Relaxed surfaces of Ba2Sc2O5 (P4/mmm)

Miller indices refer to the conventional cell with roughly a = 4.1 Å, c = 8.4 Å. A slab's termination, or an adsorbate's site, needn't be the most stable one. Unless it was free, the lattice is the bulk crystal's, which may come from another functional.

A (102) slab (8 Ba, 20 O and 8 Sc atoms), relaxed in r2SCAN with the first 12 atoms held:
36
Lattice="4.143 0 0 0 11.6764 0 0 0 27.8155" pbc="T T F"
O 2.072 7.077 12.279
O 2.072 10.164 12.448
O 2.072 1.576 12.618
O 0 5.607 13.738
Sc 2.072 11.549 13.843
Ba 0 2.856 13.908
Ba 0 8.694 13.908
Sc 2.072 5.84 13.973
O 0 0.106 14.077
O 2.072 4.137 15.198
O 2.072 7.224 15.367
O 2.072 10.312 15.537
O 0 11.17 7.677
Ba 0 8.71 8.194
Sc 2.072 11.474 8.196
O 2.072 9.67 9.089
O 2.072 1.04 9.61
O 2.072 4.61 10.04
Sc 2.072 2.798 10.719
O 0 8.493 10.68
Ba 0 5.634 10.964
Sc 2.072 8.696 11.106
Ba 0 0.216 11.194
O 0 2.888 11.167
O 0 2.62 16.658
Sc 2.072 2.868 16.833
Ba 0 5.796 16.798
Sc 2.072 8.551 16.823
Ba 0 11.46 16.83
O 0 8.783 16.925
O 2.072 1.254 18.132
O 2.072 6.996 18.22
O 2.072 4.112 18.376
Ba 0 2.632 19.329
Sc 2.072 5.681 19.589
O 0 5.296 20.031

A (001) slab (8 Ba, 20 O and 8 Sc atoms), relaxed in r2SCAN:
36
Lattice="4.143 0 0 0 8.2861 0 0 0 32.2535" pbc="T T F"
Ba 0 0 8.173
O 2.072 0 9.396
O 0 1.963 9.709
O 0 6.323 9.709
Sc 2.072 2.15 10.041
Sc 2.072 6.136 10.041
O 2.072 4.143 10.197
O 2.072 1.878 12.001
Ba 0 4.143 11.984
O 2.072 6.409 12.001
Ba 0 0 12.134
Sc 2.072 2.06 13.963
Sc 2.072 6.226 13.963
O 2.072 4.143 14.22
O 0 2.058 14.298
O 0 6.229 14.298
O 2.072 0 14.406
Ba 0 4.143 16.089
Ba 0 0 16.165
O 2.072 4.143 17.848
O 2.072 0 18.034
O 0 2.086 17.955
O 0 6.201 17.955
Sc 2.072 2.083 18.291
Sc 2.072 6.203 18.291
Ba 0 4.143 20.12
Ba 0 0 20.269
O 2.072 2.266 20.253
O 2.072 6.021 20.253
O 2.072 0 22.056
Sc 2.072 1.993 22.213
Sc 2.072 6.293 22.213
O 0 2.18 22.545
O 0 6.106 22.545
O 2.072 4.143 22.857
Ba 0 4.143 24.081

A (210) slab (12 Ba, 30 O and 12 Sc atoms), relaxed in r2SCAN with the first 22 atoms held:
54
Lattice="8.2268 0 0 0 9.2641 0 0 0 26.9169" pbc="T T F"
Ba 0 1.853 11.606
Ba 4.113 1.853 11.606
O 1.818 6.485 11.606
O 6.409 6.485 11.606
O 1.818 0 12.532
O 6.409 0 12.532
Sc 2.148 4.632 12.532
O 4.113 4.632 12.532
Sc 6.079 4.632 12.532
O 1.818 2.779 13.458
O 6.409 2.779 13.458
Ba 0 7.411 13.458
Ba 4.113 7.411 13.458
Sc 2.148 0.926 14.385
O 4.113 0.926 14.385
Sc 6.079 0.926 14.385
O 1.818 5.558 14.385
O 6.409 5.558 14.385
Ba 0 3.706 15.311
Ba 4.113 3.706 15.311
O 1.818 8.338 15.311
O 6.409 8.338 15.311
Ba 4.113 8.957 8.139
O -0.001 3.14 8.5
O 4.112 2.914 8.621
O 2.312 7.292 8.914
O 5.914 7.292 8.914
Sc 1.988 2.694 8.987
Sc 6.238 2.694 8.987
Ba 0 5.697 9.5
O 2.061 0.917 9.723
O 6.166 0.917 9.723
Ba 4.113 5.56 9.787
O 1.9 3.763 10.635
O 6.326 3.763 10.635
Sc 2.178 8.283 10.676
Sc 6.048 8.283 10.676
O 4.113 8.397 10.9
O 4.114 6.589 16.116
O 1.926 1.8 16.281
O 6.301 1.8 16.28
Sc 2.172 6.508 16.272
Sc 6.057 6.507 16.27
Ba 4.114 9.192 17.115
O 1.802 4.619 17.169
O 6.424 4.619 17.17
Ba 0.001 9.219 17.257
Sc 2.025 2.864 17.924
Sc 6.201 2.863 17.923
O 1.593 7.378 17.976
O 6.636 7.377 17.975
O 4.112 2.483 18.178
O 8.225 2.627 18.514
Ba 8.226 5.75 18.93
